Relaxed point defects in Er7Os4Ag3 (P4/mmm)

Each is one defect in a periodic cell, named by the atoms that it adds and removes. Nearby atoms may have rearranged, and its site needn't be the most stable one. Unless it was free, the lattice is the bulk crystal's, which may come from another functional.

One Os vacancy (Ag24Er56Os31), relaxed in r2SCAN:
111
Lattice="6.7405 6.7405 0 0 13.4809 0 13.4809 13.4809 25.4554" pbc="T T T"
Er 0.007 0.007 0.004
Er 0.007 3.363 0.004
Er 3.363 3.363 0.004
Er 3.371 6.739 0.008
Er 3.371 10.112 0.008
Er 3.363 13.488 0.004
Er 6.739 13.48 0.008
Er 6.739 16.852 0.008
Os 1.685 8.426 1.742
Os 1.685 5.057 1.758
Os 5.055 5.055 1.756
Os 5.053 8.426 1.758
Os 1.685 11.794 1.758
Os 5.055 11.796 1.756
Os 5.057 15.166 1.758
Er 3.387 3.387 3.285
Er 3.364 6.746 3.32
Er 6.724 6.724 3.285
Er 3.364 10.105 3.32
Er 6.724 10.127 3.285
Er 3.387 13.465 3.285
Er 6.746 13.487 3.32
Er 6.746 16.845 3.32
Ag 5.055 5.055 5.293
Ag 5.063 8.426 5.313
Ag 5.055 11.796 5.293
Ag 8.426 11.788 5.313
Ag 5.048 15.166 5.313
Ag 8.426 15.166 5.339
Ag 8.426 18.544 5.313
Ag 8.426 8.426 5.372
Er 6.734 6.734 7.381
Er 6.734 10.117 7.381
Er 10.117 10.117 7.381
Er 6.74 13.48 7.385
Er 10.111 13.48 7.385
Er 6.74 16.852 7.385
Er 10.111 16.852 7.385
Er 10.117 20.215 7.381
Os 5.055 5.055 9.03
Os 5.055 8.426 9.029
Os 8.426 8.426 9.014
Os 5.055 11.796 9.03
Os 8.426 11.797 9.029
Os 5.056 15.166 9.029
Os 8.426 15.166 9.03
Os 8.426 18.536 9.029
Er 6.742 6.742 10.659
Er 6.742 10.109 10.659
Er 10.109 10.109 10.659
Er 6.741 13.482 10.665
Er 10.11 13.482 10.665
Er 6.741 16.851 10.665
Er 10.11 16.851 10.665
Er 10.109 20.223 10.659
Ag 8.426 8.426 12.715
Ag 8.426 11.794 12.722
Ag 11.796 11.796 12.722
Ag 8.426 15.166 12.721
Ag 11.798 15.166 12.722
Ag 8.426 18.538 12.722
Ag 11.796 18.536 12.722
Ag 11.794 21.906 12.722
Er 10.109 10.109 14.782
Er 10.111 13.481 14.776
Er 13.482 13.482 14.782
Er 13.482 16.85 14.782
Er 10.111 16.851 14.776
Er 10.109 20.223 14.782
Er 13.481 20.221 14.776
Er 13.481 23.592 14.776
Os 11.796 11.796 16.413
Os 11.795 15.166 16.413
Os 15.166 15.166 16.422
Os 11.796 18.536 16.413
Os 15.166 18.537 16.413
Os 11.796 21.906 16.413
Os 15.166 21.906 16.41
Os 15.166 25.276 16.413
Er 10.113 10.113 18.06
Er 10.109 13.482 18.056
Er 13.478 13.478 18.06
Er 10.109 16.85 18.056
Er 13.478 16.854 18.06
Er 10.113 20.219 18.06
Er 13.482 20.223 18.056
Er 13.482 23.59 18.056
Ag 11.796 11.796 20.127
Ag 11.793 15.166 20.13
Ag 15.166 15.166 20.091
Ag 11.796 18.536 20.127
Ag 15.166 18.539 20.13
Ag 11.798 21.906 20.13
Ag 15.166 21.906 20.129
Ag 15.166 25.274 20.13
Er 13.475 13.475 22.161
Er 13.475 16.857 22.161
Er 16.857 16.857 22.161
Er 13.483 20.223 22.164
Er 16.849 20.223 22.164
Er 13.483 23.59 22.164
Er 16.849 23.59 22.164
Er 16.857 26.956 22.161
Os 15.166 15.166 23.708
Os 15.166 18.529 23.733
Os 15.166 21.906 23.731
Os 18.543 21.906 23.733
Os 15.166 25.284 23.733
Os 18.529 28.647 23.733
Os 18.536 18.536 23.753
Os 18.536 25.277 23.753
